Relaxed structures from a DFT study of cyclo[CCHCHCH(O)CHCH] adsorbed on Mo(110)

They can include metastable forms and reference structures, such as a clean host or a free molecule. Learned potentials proposed many of the starting structures, and made any amorphous part.

A slab (C6H5Mo64O), relaxed in rev-vdW-DF2 with the first 32 atoms held:
76
Lattice="10.9074 0 0 -3.6358 10.2836 0 0 0 22.5" pbc="T T F"
Mo 0 0 6
Mo 2.727 0 6
Mo 5.454 0 6
Mo 8.181 0 6
Mo -0.909 2.571 6
Mo 1.818 2.571 6
Mo 4.545 2.571 6
Mo 7.272 2.571 6
Mo -1.818 5.142 6
Mo 0.909 5.142 6
Mo 3.636 5.142 6
Mo 6.363 5.142 6
Mo -2.727 7.713 6
Mo 0 7.713 6
Mo 2.727 7.713 6
Mo 5.454 7.713 6
Mo 0.909 1.285 8.226
Mo 3.636 1.285 8.226
Mo 6.363 1.285 8.226
Mo 9.089 1.285 8.226
Mo 0 3.856 8.226
Mo 2.727 3.856 8.226
Mo 5.454 3.856 8.226
Mo 8.181 3.856 8.226
Mo -0.909 6.427 8.226
Mo 1.818 6.427 8.226
Mo 4.545 6.427 8.226
Mo 7.272 6.427 8.226
Mo -1.818 8.998 8.226
Mo 0.909 8.998 8.226
Mo 3.636 8.998 8.226
Mo 6.363 8.998 8.226
Mo 0.02 0.013 10.445
Mo 8.22 0.026 10.421
Mo 3.615 5.119 10.43
Mo -0.906 2.588 10.472
Mo 1.82 2.562 10.468
Mo 4.553 2.555 10.456
Mo 7.265 2.584 10.457
Mo 0.884 5.13 10.455
Mo 6.348 5.152 10.472
Mo 9.063 5.156 10.464
Mo -0.002 7.714 10.466
Mo 2.706 7.689 10.451
Mo 5.465 7.721 10.487
Mo 8.159 7.722 10.494
Mo -0.894 10.267 10.476
Mo 1.839 10.269 10.465
Mo 9.125 1.317 12.546
Mo 3.652 1.248 12.613
Mo 0.917 1.281 12.597
Mo 6.344 1.307 12.611
Mo 2.728 3.799 12.559
Mo 5.45 3.818 12.621
Mo -0.006 3.869 12.594
Mo 8.138 3.898 12.61
Mo 4.487 6.294 12.631
Mo -0.951 6.435 12.599
Mo 1.764 6.407 12.626
Mo -1.782 9.011 12.599
Mo 3.734 9.099 12.596
Mo 7.276 6.439 12.727
Mo 0.942 8.955 12.72
Mo 6.366 9.036 12.711
O 6.627 7.717 14.316
C 2.451 8.265 14.254
C 3.05 6.912 14.446
C 4.742 9.159 14.727
C 3.289 9.363 14.72
H 2.356 6.108 14.805
C 4.439 6.666 14.827
H 6.493 0.005 15.117
C 5.358 7.821 15.105
H 5.305 10.014 15.133
H 4.618 5.77 15.429
H 5.705 7.818 16.156

A slab (C6H5Mo64O), relaxed in rev-vdW-DF2 with the first 32 atoms held:
76
Lattice="10.9074 0 0 -3.6358 10.2836 0 0 0 22.5" pbc="T T F"
Mo 0 0 6
Mo 2.727 0 6
Mo 5.454 0 6
Mo 8.181 0 6
Mo -0.909 2.571 6
Mo 1.818 2.571 6
Mo 4.545 2.571 6
Mo 7.272 2.571 6
Mo -1.818 5.142 6
Mo 0.909 5.142 6
Mo 3.636 5.142 6
Mo 6.363 5.142 6
Mo -2.727 7.713 6
Mo 0 7.713 6
Mo 2.727 7.713 6
Mo 5.454 7.713 6
Mo 0.909 1.285 8.226
Mo 3.636 1.285 8.226
Mo 6.363 1.285 8.226
Mo 9.089 1.285 8.226
Mo 0 3.856 8.226
Mo 2.727 3.856 8.226
Mo 5.454 3.856 8.226
Mo 8.181 3.856 8.226
Mo -0.909 6.427 8.226
Mo 1.818 6.427 8.226
Mo 4.545 6.427 8.226
Mo 7.272 6.427 8.226
Mo -1.818 8.998 8.226
Mo 0.909 8.998 8.226
Mo 3.636 8.998 8.226
Mo 6.363 8.998 8.226
Mo 8.195 0.027 10.43
Mo 0.903 5.118 10.445
Mo -0.012 7.667 10.421
Mo 5.47 0.027 10.451
Mo -0.9 2.572 10.468
Mo 1.838 2.563 10.476
Mo 4.543 2.572 10.466
Mo 7.275 2.598 10.455
Mo 9.074 5.133 10.472
Mo 3.62 5.16 10.494
Mo 6.34 5.162 10.464
Mo 2.722 7.699 10.487
Mo 5.44 7.723 10.472
Mo 8.166 7.715 10.458
Mo -3.618 10.282 10.456
Mo -0.888 10.268 10.465
Mo -0.927 6.383 12.546
Mo 0.95 1.283 12.613
Mo 6.364 1.345 12.626
Mo 9.145 1.304 12.559
Mo 2.727 3.819 12.599
Mo 0.007 3.85 12.597
Mo 5.432 3.895 12.599
Mo 8.166 3.858 12.594
Mo 7.218 6.454 12.61
Mo 0.846 8.872 12.596
Mo -1.844 9.008 12.611
Mo 6.398 9.015 12.621
Mo 3.742 9.097 12.629
Mo 3.687 1.269 12.72
Mo 1.783 6.412 12.712
Mo 4.535 6.419 12.727
C 4.839 0.078 14.253
O 3.114 6.608 14.316
C 2.678 10.248 14.443
C 1.126 7.904 14.727
C 0.45 9.205 14.721
H 6.843 0.887 14.796
C 3.375 9.022 14.826
H 0.508 7.09 15.135
C 2.593 7.771 15.105
H -0.568 9.302 15.117
H 4.278 9.154 15.427
H 2.713 7.445 16.155

A slab (C6H5Mo64O), relaxed in rev-vdW-DF2 with the first 32 atoms held:
76
Lattice="10.9074 0 0 -3.6358 10.2836 0 0 0 22.5" pbc="T T F"
Mo 0 0 6
Mo 2.727 0 6
Mo 5.454 0 6
Mo 8.181 0 6
Mo -0.909 2.571 6
Mo 1.818 2.571 6
Mo 4.545 2.571 6
Mo 7.272 2.571 6
Mo -1.818 5.142 6
Mo 0.909 5.142 6
Mo 3.636 5.142 6
Mo 6.363 5.142 6
Mo -2.727 7.713 6
Mo 0 7.713 6
Mo 2.727 7.713 6
Mo 5.454 7.713 6
Mo 0.909 1.285 8.226
Mo 3.636 1.285 8.226
Mo 6.363 1.285 8.226
Mo 9.089 1.285 8.226
Mo 0 3.856 8.226
Mo 2.727 3.856 8.226
Mo 5.454 3.856 8.226
Mo 8.181 3.856 8.226
Mo -0.909 6.427 8.226
Mo 1.818 6.427 8.226
Mo 4.545 6.427 8.226
Mo 7.272 6.427 8.226
Mo -1.818 8.998 8.226
Mo 0.909 8.998 8.226
Mo 3.636 8.998 8.226
Mo 6.363 8.998 8.226
Mo 0.912 5.147 10.446
Mo -1.815 5.167 10.423
Mo 1.82 10.25 10.425
Mo 2.728 -0.001 10.471
Mo 8.17 0.009 10.468
Mo 10.897 0.004 10.472
Mo 4.554 2.538 10.463
Mo 1.81 2.573 10.46
Mo 7.252 2.575 10.476
Mo 9.979 2.588 10.476
Mo 3.636 5.138 10.456
Mo 6.377 5.166 10.47
Mo -2.716 7.729 10.459
Mo 0.002 7.707 10.464
Mo 2.738 7.704 10.456
Mo 5.465 7.706 10.491
Mo 0.935 1.297 12.615
Mo 3.637 1.27 12.569
Mo 9.15 1.27 12.611
Mo 5.362 3.817 12.628
Mo 0 3.868 12.596
Mo 2.648 3.883 12.581
Mo -0.892 6.433 12.574
Mo 1.862 6.431 12.603
Mo -1.803 9.006 12.591
Mo 0.934 9.018 12.595
Mo 3.625 9.026 12.614
Mo 6.367 9.042 12.595
Mo 6.441 1.247 12.71
Mo 8.18 3.937 12.717
Mo 7.33 6.392 12.697
Mo 4.532 6.482 12.674
C 6.587 2.65 14.316
O 5.967 6.674 14.27
C 5.281 3.122 14.758
C 7.758 3.443 14.766
C 7.578 4.902 14.788
C 5.048 4.524 14.853
H 4.502 2.406 15.047
C 6.193 5.475 15.098
H 4.085 4.862 15.253
H 8.377 5.446 15.307
H 8.532 2.97 15.379
H 6.172 5.838 16.145

A slab (C6H5Mo64O), relaxed in rev-vdW-DF2 with the first 32 atoms held:
76
Lattice="10.9074 0 0 -3.6358 10.2836 0 0 0 22.5" pbc="T T F"
Mo 0 0 6
Mo 2.727 0 6
Mo 5.454 0 6
Mo 8.181 0 6
Mo -0.909 2.571 6
Mo 1.818 2.571 6
Mo 4.545 2.571 6
Mo 7.272 2.571 6
Mo -1.818 5.142 6
Mo 0.909 5.142 6
Mo 3.636 5.142 6
Mo 6.363 5.142 6
Mo -2.727 7.713 6
Mo 0 7.713 6
Mo 2.727 7.713 6
Mo 5.454 7.713 6
Mo 0.909 1.285 8.226
Mo 3.636 1.285 8.226
Mo 6.363 1.285 8.226
Mo 9.089 1.285 8.226
Mo 0 3.856 8.226
Mo 2.727 3.856 8.226
Mo 5.454 3.856 8.226
Mo 8.181 3.856 8.226
Mo -0.909 6.427 8.226
Mo 1.818 6.427 8.226
Mo 4.545 6.427 8.226
Mo 7.272 6.427 8.226
Mo -1.818 8.998 8.226
Mo 0.909 8.998 8.226
Mo 3.636 8.998 8.226
Mo 6.363 8.998 8.226
Mo 0.022 0.024 10.442
Mo 2.735 0.001 10.446
Mo 0.895 5.129 10.436
Mo 3.61 5.12 10.431
Mo 8.19 0.006 10.451
Mo 1.814 2.566 10.469
Mo 4.556 2.559 10.459
Mo 7.267 2.575 10.454
Mo 9.991 2.58 10.464
Mo 6.351 5.153 10.466
Mo 9.082 5.153 10.461
Mo -2.724 7.715 10.46
Mo 0.014 7.703 10.48
Mo 2.73 7.7 10.491
Mo 5.461 7.735 10.468
Mo 1.84 10.258 10.495
Mo 2.686 3.851 12.547
Mo 0.93 1.276 12.581
Mo 3.656 1.272 12.61
Mo 6.397 1.292 12.619
Mo 9.075 1.326 12.583
Mo 5.473 3.829 12.617
Mo -0.01 3.873 12.599
Mo 8.168 3.883 12.613
Mo 4.511 6.314 12.63
Mo -0.919 6.421 12.597
Mo -1.777 8.988 12.606
Mo 6.409 9.065 12.568
Mo 1.823 6.399 12.676
Mo 7.297 6.414 12.725
Mo 0.821 9.074 12.66
Mo 3.678 9.082 12.798
O 2.033 7.991 14.012
C 5.875 6.96 14.313
C 5.391 8.334 14.489
H 6.186 9.117 14.68
C 4.947 5.932 14.753
C 3.53 6.265 14.802
C 4.1 8.715 15.004
H 5.303 4.957 15.111
C 3.061 7.662 15.136
H 2.872 5.473 15.184
H 4.016 9.612 15.621
H 2.453 7.717 16.053

A slab (C6H5Mo64O), relaxed in rev-vdW-DF2 with the first 32 atoms held:
76
Lattice="10.9074 0 0 -3.6358 10.2836 0 0 0 22.5" pbc="T T F"
Mo 0 0 6
Mo 2.727 0 6
Mo 5.454 0 6
Mo 8.181 0 6
Mo -0.909 2.571 6
Mo 1.818 2.571 6
Mo 4.545 2.571 6
Mo 7.272 2.571 6
Mo -1.818 5.142 6
Mo 0.909 5.142 6
Mo 3.636 5.142 6
Mo 6.363 5.142 6
Mo -2.727 7.713 6
Mo 0 7.713 6
Mo 2.727 7.713 6
Mo 5.454 7.713 6
Mo 0.909 1.285 8.226
Mo 3.636 1.285 8.226
Mo 6.363 1.285 8.226
Mo 9.089 1.285 8.226
Mo 0 3.856 8.226
Mo 2.727 3.856 8.226
Mo 5.454 3.856 8.226
Mo 8.181 3.856 8.226
Mo -0.909 6.427 8.226
Mo 1.818 6.427 8.226
Mo 4.545 6.427 8.226
Mo 7.272 6.427 8.226
Mo -1.818 8.998 8.226
Mo 0.909 8.998 8.226
Mo 3.636 8.998 8.226
Mo 6.363 8.998 8.226
Mo 2.76 0.009 10.425
Mo 7.268 2.566 10.447
Mo 6.34 5.13 10.422
Mo 0.034 0.002 10.463
Mo 8.185 0.001 10.455
Mo 1.818 2.569 10.471
Mo 4.55 2.571 10.464
Mo 9.994 2.577 10.46
Mo 3.623 5.126 10.459
Mo 0.901 5.15 10.472
Mo 9.067 5.154 10.476
Mo -0.013 7.72 10.469
Mo 2.736 7.704 10.491
Mo 5.435 7.691 10.469
Mo 8.17 7.729 10.476
Mo 1.83 10.276 10.457
Mo 6.373 1.241 12.604
Mo 0.924 1.286 12.569
Mo 3.624 1.253 12.596
Mo 9.038 1.349 12.581
Mo -0.003 3.828 12.615
Mo 2.722 3.838 12.59
Mo 5.454 3.835 12.574
Mo 8.17 3.851 12.597
Mo -0.872 6.374 12.61
Mo 1.778 6.409 12.597
Mo 0.875 8.999 12.615
Mo 6.366 9.092 12.63
Mo 4.596 6.381 12.692
Mo 7.193 6.399 12.717
Mo -1.761 8.934 12.714
Mo 3.581 8.992 12.674
O 3.865 7.565 14.263
C 7.869 8.309 14.315
C 6.07 6.63 14.784
C 7.507 6.942 14.768
C 6.99 9.386 14.76
C 5.589 9.141 14.853
H 0.137 0.071 15.057
C 5.07 7.746 15.095
H 5.82 5.694 15.299
H 4.952 9.938 15.254
H 8.207 6.369 15.383
H 4.717 7.642 16.142
